Relaxed crystal structures

Ba2InNbO6 (Fm-3m), relaxed in r2SCANh:
{"group": "Fm-3m", "cell": {"a": 8.284}, "sites": [["Ba", "8c", 0.25, 0.25, 0.25], ["In", "4a", 0, 0, 0], ["Nb", "4b", 0.5, 0.5, 0.5], ["O", "24e", 0.2604, 0, 0]]}

Ba3ZnTiWO9 (P3m1), relaxed in r2SCANh:
{"group": "P3m1", "cell": {"a": 5.714, "c": 7.036}, "sites": [["Ba", "1a", 0, 0, 0.49], ["Ba", "1b", "1/3", "2/3", 0.8301], ["Ba", "1c", "2/3", "1/3", 0.1586], ["Zn", "1a", 0, 0, 0.0025], ["Ti", "1b", "1/3", "2/3", 0.305], ["W", "1c", "2/3", "1/3", 0.6625], ["O", "3d", 0.1735, 0.8265, 0.1739], ["O", "3d", 0.506, 0.494, 0.5037], ["O", "3d", 0.8243, 0.1757, 0.8177]]}

Ba3Sc2WO9 (P-3m1), relaxed in r2SCANh:
{"group": "P-3m1", "cell": {"a": 5.813, "c": 7.134}, "sites": [["Ba", "1a", 0, 0, 0], ["Ba", "2d", "1/3", "2/3", 0.3245], ["Sc", "2d", "1/3", "2/3", 0.8431], ["W", "1b", 0, 0, 0.5], ["O", "3e", 0.5, 0, 0], ["O", "6i", 0.1567, 0.8433, 0.6543]]}

Ba3MgSb2O9 (P63/mmc), relaxed in r2SCANh:
{"group": "P6_3/mmc", "cell": {"a": 5.845, "c": 14.416}, "sites": [["Ba", "2b", 0, 0, 0.25], ["Ba", "4f", "1/3", "2/3", 0.0889], ["Mg", "2a", 0, 0, 0], ["Sb", "4f", "1/3", "2/3", 0.6513], ["O", "6h", 0.519, 0.038, 0.25], ["O", "12k", 0.1695, 0.339, 0.5839]]}

Ba2SrTeO6 (R-3), relaxed in r2SCANh:
{"group": "R-3", "cell": {"a": 6.099, "c": 14.708}, "sites": [["Ba", "6c", 0, 0, 0.2516], ["Sr", "3a", 0, 0, 0], ["Te", "3b", 0, 0, 0.5], ["O", "18f", 0.0407, 0.4725, 0.2421]]}

Ba2CaTeO6 (Fm-3m), relaxed in r2SCANh:
{"group": "Fm-3m", "cell": {"a": 8.388}, "sites": [["Ba", "8c", 0.25, 0.25, 0.25], ["Ca", "4a", 0, 0, 0], ["Te", "4b", 0.5, 0.5, 0.5], ["O", "24e", 0.271, 0, 0]]}
